Relaxed structures: amorphous Co65Zr15Fe14B6

A learned potential made each cell by melting and quenching, and DFT then relaxed it at 0 K.

A cell of the glass, with its volume free (B6Co64Fe14Zr15), relaxed in r2SCAN:
99
Lattice="10.7039 0 0 0 10.7039 0 0 0 10.7039" pbc="T T T"
Co 5.321 0.533 0.049
Co 1.167 10.111 0.006
Co 2.816 6 0.194
Co 9.131 6.684 0.23
Fe 9.883 3.566 0.29
Fe 5.668 4.668 0.252
Co 9.597 0.73 0.751
Fe 9.521 9.089 0.797
Co 0.865 7.514 0.922
Co 3.123 8.434 1.036
Zr 7.475 2.443 1.089
Fe 4.646 2.559 1.079
Co 5.118 6.93 1.07
Co 2.938 4.029 1.379
Fe 7.385 10.466 1.407
Fe 3.285 0.257 1.639
Co 7.384 8.087 1.567
Zr 1.097 1.996 1.684
Co 5.046 9.397 1.837
Zr 0.37 5.176 2.046
Zr 7.618 5.477 2.042
Co 2.963 6.547 2.486
Co 9.64 7.452 2.519
Co 5.624 1.077 2.584
Co 4.757 4.916 2.601
Zr 0.994 9.39 2.636
Co 9.566 1.191 3.014
Co 9.239 3.428 2.975
Co 5.44 7.28 3.227
Co 8.888 9.674 3.182
Co 3.474 2.373 3.372
Co 6.341 3.28 3.391
B 2.165 0.761 3.547
Co 2.473 4.509 3.641
Co 6.476 9.622 3.573
Co 3.46 8.434 3.805
Co 4.115 10.654 3.866
Co 1.048 6.868 3.965
Fe 7.511 1.156 4.126
Co 9.182 5.877 4.149
Co 7.657 7.727 4.057
Co 0.916 2.441 4.221
B 7.994 4.198 4.397
Co 6.628 5.685 4.564
B 2.303 10.047 4.572
Co 4.664 4.251 4.818
Fe 9.9 8.091 4.949
Zr 10.678 0.148 5.155
Fe 9.111 2.548 5.314
Zr 0.292 4.577 5.337
Zr 5.032 1.817 5.512
Zr 3.285 6.28 5.548
Co 5.271 7.986 5.516
Co 2.476 1.079 5.572
Co 1.488 8.578 5.599
Co 8.264 9.876 5.622
Co 6.029 10.19 5.7
Fe 2.684 3.378 5.763
Co 6.799 3.617 5.987
Co 3.691 9.742 6.046
B 5.691 5.385 6.244
Co 8.637 5.198 6.349
Zr 7.556 7.548 6.836
Fe 7.324 1.157 6.898
Co 0.648 2.252 6.873
Co 4.408 4.257 7.337
Co 9.837 8.991 7.305
Co 9.553 0.861 7.399
Zr 0.651 6.807 7.357
Co 8.527 3.153 7.523
Co 5.132 6.775 7.576
Co 3.19 8.167 7.579
Co 1.785 4.189 7.814
B 8.08 9.978 7.799
Zr 1.381 10.117 7.937
Zr 3.166 1.821 8.041
Co 6.825 5.028 8.001
Zr 5.459 9.758 8.141
Co 10.25 4.199 8.498
Co 3.01 5.925 8.574
Co 9.015 6.278 8.567
Zr 6.031 2.658 8.91
B 5.021 5.38 9.04
Co 8.09 8.562 9.425
Fe 9.729 10.416 9.374
Co 0.491 1.772 9.471
Co 8.857 2.11 9.488
Fe 10.45 8.112 9.486
Co 7.402 0.302 9.593
Fe 2.07 7.982 9.616
Co 3.778 3.875 9.731
Co 4.409 7.565 9.666
Co 6.716 6.622 9.847
Co 8.068 4.513 9.927
Co 0.548 5.835 9.914
Co 3.494 9.987 9.895
Co 1.511 3.765 10.203
Co 2.772 1.582 10.474
Co 6.041 8.947 10.533

A cell of the glass, with its volume free (B6Co66Fe14Zr15), relaxed in r2SCAN:
101
Lattice="10.7763 0 0 0 10.7763 0 0 0 10.7763" pbc="T T T"
B 8.867 9.45 0.195
Co 0.502 9.291 0.296
Co 10.454 5.237 0.494
Co 5.195 10.569 0.75
Zr 9.97 2.673 0.826
Co 5.008 6.205 0.817
Fe 9.748 7.628 0.786
Co 4.013 8.445 0.751
Co 6.671 4.322 1.129
Fe 8.176 0.518 1.161
Co 8.346 5.789 1.169
Fe 2.583 10.293 1.171
Zr 2.006 6.726 1.319
Zr 6.781 8.337 1.315
Co 2.006 2.109 1.817
Zr 4.041 4.001 1.807
Co 0.204 0.415 1.9
Co 4.423 1.347 2.213
Co 1.114 4.304 2.248
Co 7.012 2.441 2.37
Fe 9.134 9.494 2.42
Co 10.453 6.195 2.721
Fe 0.64 8.868 2.677
Co 4.728 9.648 2.827
Co 6.698 0.203 2.91
Co 4.465 6.944 2.891
Co 2.812 8.555 3.042
Co 6.439 5.619 3.12
Co 8.398 7.223 3.19
Co 9.004 1.193 3.311
Zr 8.818 4.101 3.335
Co 0.278 2.326 3.54
B 2.293 3.225 3.716
Zr 2.632 0.512 3.945
Co 3.061 5.351 3.919
Co 6.193 8.175 3.894
Zr 5.192 2.622 4.25
Co 1.251 6.869 4.252
Co 10.742 10.567 4.306
Fe 10 8.164 4.645
Co 0.9 4.582 4.711
Co 5.36 10.69 4.823
Fe 7.642 2.039 5.082
Co 9.693 5.818 5.057
Co 3.619 7.845 5.125
Zr 7.996 9.913 5.083
Fe 1.526 8.983 5.154
Co 7.472 4.439 5.529
Co 7.71 6.921 5.457
Fe 1.271 2.289 5.631
Co 3.167 3.671 5.645
Zr 5.145 5.728 5.66
Fe 9.761 1.238 5.845
Co 9.883 3.659 6.032
Fe 5.817 8.458 6.097
Co 2.457 6.178 6.335
Co 3.758 1.506 6.414
Co 3.917 9.871 6.391
Co 5.582 3.295 6.575
Fe 1.66 0.211 6.65
Co 10.435 9.695 6.71
Zr 0.057 6.95 7.075
Fe 1.346 4.054 7.175
Zr 6.28 0.944 7.282
Co 8.544 5.421 7.344
Co 8.434 8.307 7.259
Co 8.142 2.885 7.379
Co 2.096 8.798 7.389
Co 4.191 7.499 7.652
Co 8.75 0.008 7.835
Co 6.672 6.821 7.844
Co 3.676 4.679 7.864
Co 6.271 9.293 8.1
Co 2.291 1.954 8.203
B 2.268 7.135 8.323
Zr 10.58 2.046 8.362
Fe 6.483 4.285 8.379
B 1.714 5.564 8.441
Co 4.436 2.55 8.552
Co 10.509 4.704 8.831
Co 0.984 10.267 8.85
B 5.079 5.879 8.855
Zr 3.848 10.489 9.06
Co 9.852 8.813 9.158
Co 8.307 1.901 9.44
Co 9.069 6.49 9.42
Co 5.208 7.735 9.686
Co 7.617 8.181 9.699
Co 8.424 4.156 9.794
Co 3.255 6.224 9.791
Co 0.69 6.836 9.753
Co 2.382 8.562 9.84
Co 7.489 10.535 9.866
Co 4.769 4.269 10.111
Co 6.786 5.948 10.149
B 5.884 9.504 10.056
Zr 1.961 3.885 10.184
Co 9.88 0.302 10.256
Co 1.395 1.071 10.495
Co 3.619 1.799 10.722
Zr 6.182 2.068 10.659

A cell of the glass, with its volume free (B6Co64Fe14Zr15), relaxed in r2SCAN:
99
Lattice="10.7099 0 0 0 10.7099 0 0 0 10.7099" pbc="T T T"
Co 7.712 0.402 0.108
Fe 2.455 1.769 0.077
Zr 4.818 0.39 0.172
Co 9.958 4.939 0.188
Co 4.077 8.295 0.294
Co 1.516 5.394 0.363
Co 6.763 8.919 0.423
Co 10.554 7.27 0.501
Co 4.616 3.213 0.593
Fe 3.805 5.782 0.647
Co 8.067 6.648 0.69
Co 6.26 4.702 0.898
Co 5.807 6.907 1.238
Co 6.773 2.144 1.421
Fe 0.405 2.746 1.392
Co 2.11 7.735 1.493
Zr 9.116 9.289 1.54
Zr 1.249 10.323 1.479
Co 2.605 3.607 1.639
Co 9.174 1.188 1.809
B 5.278 8.996 1.764
Zr 8.697 3.874 2.131
Co 6.466 10.656 2.158
Co 3.662 10.212 2.316
Co 4.478 1.77 2.496
Fe 9.264 6.64 2.744
Co 4.119 7.546 2.736
Co 2.158 1.484 2.941
Co 4.539 5.245 2.85
Zr 1.444 5.667 2.929
Co 0.343 8.222 2.95
Fe 7.038 8.151 2.899
B 0.127 1.554 2.993
Co 6.921 5.785 2.974
Co 6.113 3.46 3.215
Co 8.084 10.627 3.693
Co 0.646 3.35 3.802
Co 10.53 10.53 3.771
Fe 5.252 9.493 3.851
Co 9.197 2.067 4.108
Co 9.169 8.621 4.25
Zr 2.443 8.768 4.278
Zr 3.475 3.355 4.439
B 7.476 4.577 4.447
Co 3.529 0.429 4.611
Fe 9.574 4.832 4.589
Co 5.451 7.138 4.691
Zr 6.032 1.189 4.796
Co 7.926 6.615 4.937
Co 0.073 6.908 4.94
Co 3.296 6.144 5.008
Co 5.571 4.837 5.151
Co 7.131 8.975 5.205
Co 7.565 2.99 5.519
Co 1.36 4.762 5.51
Zr 1.175 1.4 5.593
Co 0.349 9.298 5.687
Zr 8.93 0.346 6.108
Co 9.91 3.148 6.223
B 6.634 7.421 6.509
Zr 4.756 9.201 6.475
Co 3.813 1.526 6.615
Co 10.228 5.532 6.829
Fe 5.496 3.21 6.919
Co 4.771 6.383 7.036
Zr 9.157 7.904 6.966
Co 2.147 10.044 7.025
Zr 7.516 5.135 7.098
Zr 1.874 7.262 7.058
Fe 3.372 4.453 7.175
Co 7.223 9.496 7.366
Co 1.154 3.753 7.573
Co 6.12 1.026 7.728
Co 7.95 2.581 7.885
Co 10.248 1.738 8.086
Co 0.026 9.87 8.176
Co 1.901 1.578 8.423
Co 3.927 0.185 8.48
Co 9.599 4.09 8.558
Co 8.334 0.411 8.706
Fe 3.767 8.6 8.778
Co 4.299 2.423 8.869
Fe 0.67 5.788 8.974
Co 3.406 6.262 9.112
Zr 6.275 7.166 9.134
B 10.566 7.89 9.097
Fe 5.207 4.572 9.217
Co 9.083 6.436 9.204
Co 6.043 9.803 9.182
Co 2.8 4.008 9.629
Fe 8.688 8.905 9.584
Co 2.001 10.207 9.595
Co 6.532 2.492 9.798
Fe 0.622 3.148 9.837
Co 7.699 4.578 9.891
Co 1.78 7.859 9.871
Co 10.499 0.611 10.21
B 0.149 9.227 10.189
Co 8.959 2.483 10.324

A cell of the glass, with its volume free (B6Co66Fe14Zr15), relaxed in r2SCAN:
101
Lattice="10.7819 0 0 0 10.7819 0 0 0 10.7819" pbc="T T T"
Co 1.837 9.937 0.028
Co 7.221 2.099 0.129
Co 6.852 4.467 0.237
Co 1.446 7.484 0.199
Co 5.353 6.784 0.464
Co 9.634 4.975 0.698
Co 9.485 7.787 0.725
Co 4.039 0.196 0.82
Co 10.252 2.44 0.912
Co 1.814 1.715 1.005
Co 5.046 2.555 1.043
B 8.384 3.357 1.07
Co 3.351 8.485 1.205
Co 6.965 8.66 1.229
Co 6.304 0.44 1.698
Co 3.103 6.126 1.736
B 5.171 9.366 1.673
Co 0.013 0.089 1.798
Zr 7.681 6.222 1.808
B 2.325 10.63 1.848
Co 3.099 3.692 1.972
Co 5.317 4.9 2.071
Fe 1.172 8.875 2.193
Co 8.552 1.43 2.28
Co 0.786 3.901 2.364
Zr 0.164 6.411 2.546
Fe 6.828 3.056 2.582
Co 3.53 1.405 2.748
Co 5.094 7.451 2.653
Fe 9.216 3.993 2.818
Zr 8.919 9.19 2.837
Fe 10.726 1.932 3.332
Fe 3.747 9.729 3.318
Co 6.21 9.51 3.412
Co 1.659 0.26 3.703
Co 4.616 3.176 3.679
Co 2.648 7.542 3.7
Co 7.326 7.489 3.941
Co 7.217 0.692 4.036
Co 2.102 5 4.013
Co 4.279 5.571 4.015
Co 2.015 2.68 4.246
Fe 6.626 4.874 4.305
Co 9.575 0.226 4.363
Co 8.867 5.648 4.435
Co 0.385 9.058 4.424
Co 8.599 2.669 4.589
Fe 10.69 4.02 4.779
Co 0.679 6.616 5.059
Co 3.653 1.223 5.193
Co 6.05 2.302 5.16
Zr 5.096 7.744 5.227
Co 5.233 10.44 5.248
Fe 9.347 7.832 5.319
Co 7.587 9.463 5.576
Co 0.584 0.729 5.72
Co 3.685 3.822 5.685
Co 2.936 6.371 5.953
Zr 2.478 9.434 5.975
Co 7.274 6.589 6.192
Fe 8.558 1.009 6.28
Co 1.448 4.598 6.411
Co 5.332 5.224 6.374
Co 10.055 9.76 6.608
Zr 7.412 3.643 6.795
Co 6.314 0.566 6.998
Co 10.177 2.896 6.981
Fe 0.619 7.839 6.979
Zr 9.803 5.647 7.084
Zr 2.148 2.066 7.191
Co 4.83 2.366 7.378
Fe 6.248 8.874 7.509
Co 8.524 7.915 7.609
Co 4.198 10.461 7.626
Co 4.292 7.519 7.681
B 2.37 7.009 7.874
Co 8.113 10.144 8.146
Co 1.21 10.539 8.13
Co 9.94 0.849 8.218
B 0.782 4.031 8.241
Zr 3.389 4.747 8.247
Co 7.622 1.673 8.607
Co 0.899 6.042 8.805
Zr 6.333 6.174 8.822
Co 2.469 8.717 8.889
Fe 5.814 3.391 9.257
Zr 10.508 8.728 9.338
Co 3.035 0.496 9.385
Co 1.003 2.35 9.383
Zr 9.262 3.481 9.452
Co 8.909 6.222 9.539
Fe 5.398 1.059 9.592
Fe 7.726 8.223 9.86
Zr 5.037 9.104 9.927
Co 3.386 6.792 9.953
Co 3.452 2.587 10.152
Co 0.126 0.531 10.316
B 10.656 6.418 10.569
Co 4.372 4.72 10.72
Zr 1.465 4.498 10.756
Zr 8.432 10.716 10.76
